Relaxed point defects in BaGa2Se4 (Fddd)

Each is one defect in a periodic cell, named by the atoms that it adds and removes. Nearby atoms may have rearranged, and its site needn't be the most stable one. Unless it was free, the lattice is the bulk crystal's, which may come from another functional.

One Se vacancy (Ba16Ga32Se63), relaxed in r2SCAN+rVV10:
111
Lattice="0 0 12.8597 0 11.3358 -19.2895 -21.9806 0 0" pbc="T T T"
Se -14.385 11.314 -19.176
Se -18.163 11.316 -19.063
Ga -16.201 11.325 -17.629
Ga -1.011 11.329 -17.569
Ga -3.735 11.329 -17.178
Se -20.81 11.312 -16.268
Se -5.169 9.538 -16.2
Se -16.527 9.507 -16.042
Ga -6.409 11.322 -15.107
Ba -13.734 8.51 -14.472
Ga -20.842 11.33 -13.924
Se -10.947 9.511 -12.903
Se -21.973 9.491 -12.785
Se -7.073 11.312 -12.805
Se -3.332 11.317 -12.807
Ba -8.234 8.477 -11.284
Ga -11.256 11.325 -11.306
Ga -5.191 11.324 -11.29
Ba -19.231 8.539 -11.208
Se -9.298 11.314 -9.858
Se -10.994 7.5 -9.668
Se -5.498 9.509 -9.696
Se -13.063 11.317 -9.743
Se -7.57 5.651 -9.57
Se -21.967 7.498 -9.606
Se -16.5 9.517 -9.62
Se -3.813 5.633 -9.469
Ga -9.804 5.677 -8.58
Ga -17.714 11.334 -8.539
Ba -2.766 8.503 -8.087
Ga -21.716 5.677 -8.022
Ga -5.766 5.662 -8.021
Ba -13.74 8.497 -8.022
Ga -17.684 5.685 -7.474
Ga -9.775 11.332 -7.524
Se -1.69 5.69 -6.571
Se -19.912 5.674 -6.472
Se -5.495 7.498 -6.463
Se -16.496 3.844 -6.424
Se -5.487 3.848 -6.42
Se -16.508 7.512 -6.38
Se -10.956 9.505 -6.429
Se -13.079 5.689 -6.329
Se -9.303 5.709 -6.256
Se -0.218 9.53 -6.295
Ga -15.316 5.673 -5.337
Ga -5.219 5.692 -4.857
Ba -19.235 2.832 -4.777
Ga -11.253 5.689 -4.796
Ba -19.338 8.546 -4.793
Ba -8.172 8.557 -4.817
Ga -1.191 5.665 -4.248
Se -7.178 5.698 -3.409
Se -3.43 5.696 -3.287
Se -21.974 3.839 -3.178
Se -10.998 3.842 -3.239
Se -10.954 7.504 -3.201
Se -0.027 7.493 -3.167
Se -18.581 5.692 -3.11
Se -14.819 5.646 -3.012
Ga -20.797 5.665 -2.1
Ba -13.741 2.804 -1.587
Ba -2.764 2.862 -1.648
Ga -16.775 5.659 -1.554
Ga -10.711 5.656 -1.641
Ba -2.713 8.439 -1.501
Ga -6.684 5.663 -1.084
Se -12.667 5.654 -0.185
Se -8.906 5.627 -0.085
Se -10.948 1.834 -0.024
Se -16.523 3.826 0.03
Se -5.499 3.827 -0.041
Se -16.492 7.491 0.017
Se -5.488 7.481 0.008
Se -2.075 5.649 0.11
Se -0.237 1.814 0.167
Se -20.299 5.66 0.224
Ga -12.131 0.007 1.063
Ga -4.316 5.636 1.07
Ba -8.17 2.812 1.624
Ga -16.235 5.656 1.6
Ba -19.334 2.757 1.65
Ga -0.275 5.673 1.672
Ga -12.174 5.659 2.14
Se -5.173 1.777 3.115
Se -18.186 5.659 3.061
Se -14.407 5.675 3.133
Se -16.499 1.83 3.217
Se -10.97 3.835 3.216
Se -8.738 0.016 3.301
Se -0.035 3.848 3.256
Se -12.571 0.024 3.396
Ga -16.771 0.011 4.81
Ga -10.599 0.009 4.827
Ba -13.732 2.861 4.826
Ba -2.717 2.871 4.94
Se -18.609 0.022 6.325
Se -14.824 0.021 6.266
Se -10.964 1.824 6.415
Se -21.966 1.843 6.477
Ga -1.138 0.005 7.56
Ba -8.236 2.828 8.009
Ga -15.312 0.005 8.596
Se -5.476 1.824 9.564
Se -16.506 1.821 9.691
Se -1.7 0.023 9.845
Se -19.982 0.023 9.868
Ga -5.759 0.009 11.166
Ga -21.82 0.016 11.445
Se -3.783 0.017 12.565
Se -7.544 0.022 12.737
